Relaxed structures from a DFT study of B on Mg's site next to F on O's site in MgO (Fm-3m)

They can include metastable forms, forms that only their symmetry keeps from distorting, and reference structures, such as a clean host or a free molecule. Many lattices were held, and may come from another functional. Learned potentials proposed many of the starting structures, and made any amorphous part.

A supercell with the defect (1 B, 1 F, 38 Mg and 38 O atoms, charge +1, net moment 1 μB), relaxed in HSE06:
78
Lattice="-6.3057 4.2038 -6.3057 4.2038 6.3057 -6.3057 6.3057 -4.2038 -6.3057" pbc="T T T"
O 4.195 6.308 -16.817
Mg 2.171 4.202 -14.651
O 4.241 4.199 -14.737
Mg 6.31 4.198 -14.744
O 2.078 6.276 -14.706
Mg 4.2 6.291 -14.695
O 4.24 2.082 -12.62
Mg 6.304 2.092 -12.621
O 8.405 2.094 -12.62
Mg 2.12 2.181 -12.603
O 2.293 4.196 -12.623
Mg 4.255 4.201 -12.609
O 6.317 4.208 -12.619
Mg 2.033 6.235 -12.614
O -0.002 6.499 -12.623
Mg 0.007 8.468 -12.61
O -0.106 2.32 -12.542
B -0.408 3.795 -12.245
O -0.099 4.102 -10.794
Mg 6.311 0 -10.625
Mg 2.121 4.19 -10.597
Mg -0.006 6.322 -10.602
Mg 2.105 0.013 -10.512
O 4.213 0.004 -10.507
O 8.401 -0.008 -10.5
O -2.124 2.077 -10.487
O 2.092 2.101 -10.508
Mg 4.22 2.098 -10.508
O 6.306 2.086 -10.498
Mg 8.386 2.079 -10.486
Mg -2.169 4.192 -10.451
O 4.229 4.199 -10.485
Mg 6.3 4.194 -10.487
O -2.101 6.287 -10.513
O 2.083 6.285 -10.52
Mg 4.187 6.3 -10.523
Mg -2.099 8.403 -10.511
O 0.004 8.444 -10.504
Mg -0.015 2.036 -10.449
F 6.297 -0.013 -8.627
O 2.077 4.188 -8.451
O 0.01 6.271 -8.455
O 4.224 -2.083 -8.403
Mg 6.29 -2.134 -8.422
O 2.125 0.003 -8.376
Mg 4.172 -0.011 -8.419
Mg -2.116 2.095 -8.386
O -0.003 2.108 -8.413
Mg 2.115 2.102 -8.405
O 4.234 2.055 -8.388
Mg -4.224 4.224 -8.399
O -2.094 4.214 -8.415
Mg -0.002 4.193 -8.358
Mg 4.2 4.206 -8.413
O 6.298 4.249 -8.414
O -4.25 6.332 -8.393
Mg -2.085 6.311 -8.414
Mg 2.087 6.284 -8.439
Mg 6.308 2.17 -8.34
Mg 4.134 -2.178 -6.293
O 0.009 0.016 -6.308
Mg 2.045 0.004 -6.294
O -2.09 2.14 -6.312
Mg -0.015 2.081 -6.311
O 2.142 2.075 -6.31
Mg 4.284 2.115 -6.298
Mg -2.115 4.218 -6.311
O 0.02 4.195 -6.326
Mg 2.118 4.184 -6.315
O 4.179 4.22 -6.313
O -4.245 4.263 -6.307
Mg 4.181 6.252 -6.292
O 4.423 -0.107 -6.234
O 2.096 0.009 -4.212
Mg -2.108 2.1 -4.232
O -0.005 2.107 -4.203
Mg 2.1 2.114 -4.21
O -0.02 0.026 -2.077

A supercell with the defect (1 B, 1 F, 38 Mg and 38 O atoms, charge +1, net moment 1 μB), relaxed in PBEsol:
78
Lattice="-6.3057 4.2038 -6.3057 4.2038 6.3057 -6.3057 6.3057 -4.2038 -6.3057" pbc="T T T"
O 4.196 6.306 -16.818
Mg 2.165 4.203 -14.653
O 4.239 4.198 -14.735
Mg 6.309 4.196 -14.742
O 2.08 6.279 -14.709
Mg 4.199 6.29 -14.695
O 4.237 2.084 -12.618
Mg 6.303 2.092 -12.621
O 8.406 2.093 -12.62
Mg 2.118 2.178 -12.604
O -0.095 2.334 -12.551
O 2.28 4.197 -12.623
Mg 4.252 4.201 -12.609
O 6.317 4.207 -12.619
Mg 2.035 6.239 -12.614
O -0.003 6.485 -12.623
Mg 0.006 8.465 -12.611
B -0.401 3.805 -12.247
O -0.089 4.113 -10.798
Mg 6.31 0 -10.624
Mg 2.119 4.191 -10.594
Mg -0.006 6.321 -10.597
Mg 2.105 0.011 -10.51
O 4.214 0.003 -10.506
O 8.4 -0.008 -10.499
O -2.119 2.083 -10.493
O 2.09 2.1 -10.508
Mg 4.217 2.099 -10.508
O 6.306 2.086 -10.497
Mg 8.388 2.079 -10.488
Mg -2.17 4.194 -10.451
O 4.227 4.199 -10.487
Mg 6.299 4.193 -10.488
O -2.102 6.286 -10.512
O 2.083 6.286 -10.517
Mg 4.186 6.3 -10.521
Mg -2.1 8.402 -10.511
O 0.003 8.441 -10.505
Mg -0.012 2.036 -10.45
F 6.299 -0.01 -8.618
O 2.077 4.188 -8.451
O 0.008 6.271 -8.454
O 4.224 -2.084 -8.401
Mg 6.292 -2.132 -8.421
O 2.124 0.002 -8.376
Mg 4.174 -0.01 -8.418
Mg -2.116 2.094 -8.387
O -0.003 2.107 -8.413
Mg 2.115 2.101 -8.405
O 4.231 2.057 -8.389
Mg -4.224 4.223 -8.399
O -2.095 4.213 -8.413
Mg -0.003 4.193 -8.361
Mg 4.2 4.204 -8.413
O 6.299 4.247 -8.414
O -4.248 6.33 -8.394
Mg -2.088 6.311 -8.412
Mg 2.088 6.285 -8.437
Mg 6.308 2.165 -8.343
Mg 4.135 -2.177 -6.296
O 0.005 0.014 -6.307
Mg 2.045 0.003 -6.294
O -2.091 2.136 -6.311
Mg -0.014 2.081 -6.31
O 2.142 2.075 -6.31
Mg 4.281 2.113 -6.298
Mg -2.115 4.216 -6.31
O 0.019 4.195 -6.327
Mg 2.117 4.183 -6.315
O 4.18 4.216 -6.313
O -4.245 4.262 -6.306
Mg 4.183 6.252 -6.293
O 4.434 -0.096 -6.242
O 2.095 0.008 -4.212
Mg -2.108 2.099 -4.23
O -0.005 2.108 -4.201
Mg 2.099 2.113 -4.208
O -0.019 0.025 -2.076

A supercell with the defect (1 B, 1 F, 38 Mg and 38 O atoms, charge +1, net moment 1 μB), relaxed in RPBE:
78
Lattice="-6.3057 4.2038 -6.3057 4.2038 6.3057 -6.3057 6.3057 -4.2038 -6.3057" pbc="T T T"
O 4.196 6.306 -16.818
Mg 2.163 4.205 -14.653
O 4.238 4.199 -14.735
Mg 6.31 4.195 -14.742
O 2.08 6.28 -14.71
Mg 4.199 6.291 -14.696
O 4.235 2.084 -12.618
Mg 6.303 2.091 -12.623
O 8.406 2.093 -12.62
Mg 2.115 2.178 -12.604
O -0.091 2.323 -12.552
O 2.272 4.198 -12.624
Mg 4.249 4.202 -12.609
O 6.317 4.207 -12.619
Mg 2.036 6.241 -12.614
O -0.002 6.477 -12.624
Mg 0.005 8.463 -12.611
B -0.393 3.812 -12.25
O -0.087 4.115 -10.784
Mg 6.31 0 -10.623
Mg 2.116 4.193 -10.593
Mg -0.005 6.318 -10.597
Mg 2.106 0.01 -10.51
O 4.215 0.002 -10.505
O 8.399 -0.008 -10.498
Mg -0.012 2.036 -10.451
O -2.119 2.082 -10.493
O 2.09 2.1 -10.508
Mg 4.215 2.1 -10.509
O 6.306 2.085 -10.497
Mg 8.389 2.08 -10.49
Mg -2.169 4.193 -10.452
O 4.225 4.199 -10.488
Mg 6.299 4.193 -10.49
O -2.102 6.285 -10.512
O 2.083 6.287 -10.516
Mg 4.187 6.3 -10.521
Mg -2.1 8.401 -10.512
O 0.004 8.44 -10.505
F 6.303 -0.005 -8.603
O 2.077 4.189 -8.453
O 0.008 6.272 -8.456
O 4.225 -2.083 -8.399
Mg 6.293 -2.132 -8.417
O 2.123 0.002 -8.377
Mg 4.173 -0.009 -8.414
Mg -2.115 2.093 -8.387
O -0.002 2.107 -8.414
Mg 2.115 2.102 -8.406
O 4.231 2.057 -8.39
Mg -4.222 4.222 -8.4
O -2.096 4.212 -8.414
Mg -0.003 4.193 -8.371
Mg 4.199 4.204 -8.412
O 6.299 4.247 -8.414
O -4.247 6.33 -8.394
Mg -2.091 6.311 -8.412
Mg 2.089 6.286 -8.436
Mg 6.309 2.164 -8.344
Mg 4.138 -2.175 -6.295
O 0.005 0.014 -6.307
Mg 2.051 0.002 -6.294
O -2.091 2.134 -6.311
Mg -0.012 2.082 -6.311
O 2.142 2.075 -6.31
Mg 4.28 2.11 -6.298
Mg -2.115 4.216 -6.311
O 0.018 4.195 -6.329
Mg 2.116 4.184 -6.316
O 4.181 4.216 -6.313
O -4.243 4.263 -6.306
Mg 4.185 6.259 -6.293
O 4.423 -0.093 -6.244
O 2.095 0.007 -4.212
Mg -2.108 2.098 -4.229
O -0.004 2.109 -4.2
Mg 2.1 2.113 -4.208
O -0.018 0.024 -2.077

A supercell with the defect (1 B, 1 F, 38 Mg and 38 O atoms, charge +1, net moment 1 μB), relaxed in r2SCAN:
78
Lattice="-6.3057 4.2038 -6.3057 4.2038 6.3057 -6.3057 6.3057 -4.2038 -6.3057" pbc="T T T"
O 4.195 6.307 -16.817
Mg 2.169 4.203 -14.652
O 4.241 4.199 -14.736
Mg 6.31 4.198 -14.743
O 2.078 6.276 -14.707
Mg 4.2 6.291 -14.695
O 4.238 2.083 -12.619
Mg 6.304 2.092 -12.621
O 8.405 2.094 -12.619
Mg 2.119 2.179 -12.604
O 2.289 4.196 -12.623
Mg 4.254 4.201 -12.609
O 6.317 4.207 -12.618
Mg 2.035 6.237 -12.614
O -0.002 6.494 -12.623
Mg 0.006 8.466 -12.611
O -0.105 2.312 -12.543
B -0.403 3.801 -12.247
O -0.097 4.104 -10.784
Mg 6.311 0 -10.624
Mg 2.121 4.19 -10.596
Mg -0.005 6.322 -10.6
Mg 2.105 0.012 -10.512
O 4.214 0.004 -10.507
O 8.4 -0.008 -10.499
O -2.123 2.078 -10.488
O 2.091 2.101 -10.509
Mg 4.219 2.098 -10.509
O 6.306 2.085 -10.497
Mg 8.386 2.079 -10.487
Mg -2.17 4.192 -10.452
O 4.228 4.199 -10.487
Mg 6.3 4.194 -10.488
O -2.101 6.287 -10.514
O 2.083 6.286 -10.519
Mg 4.188 6.3 -10.523
Mg -2.099 8.403 -10.511
O 0.004 8.443 -10.505
Mg -0.015 2.036 -10.45
F 6.297 -0.013 -8.624
O 2.078 4.188 -8.451
O 0.009 6.272 -8.454
O 4.225 -2.082 -8.402
Mg 6.291 -2.133 -8.421
O 2.125 0.003 -8.377
Mg 4.173 -0.01 -8.419
Mg -2.116 2.095 -8.386
O -0.003 2.107 -8.413
Mg 2.115 2.102 -8.406
O 4.234 2.056 -8.389
Mg -4.224 4.223 -8.399
O -2.095 4.214 -8.414
Mg -0.002 4.193 -8.362
Mg 4.2 4.206 -8.414
O 6.298 4.248 -8.414
O -4.249 6.332 -8.393
Mg -2.085 6.311 -8.414
Mg 2.088 6.285 -8.438
Mg 6.308 2.168 -8.342
Mg 4.135 -2.177 -6.294
O 0.009 0.015 -6.308
Mg 2.048 0.004 -6.294
O -2.091 2.138 -6.312
Mg -0.014 2.082 -6.311
O 2.141 2.076 -6.31
Mg 4.282 2.115 -6.299
Mg -2.114 4.217 -6.311
O 0.019 4.196 -6.327
Mg 2.117 4.185 -6.315
O 4.18 4.22 -6.313
O -4.244 4.261 -6.307
Mg 4.182 6.255 -6.293
O 4.414 -0.105 -6.236
O 2.096 0.009 -4.212
Mg -2.108 2.1 -4.231
O -0.005 2.109 -4.202
Mg 2.1 2.114 -4.209
O -0.019 0.025 -2.078
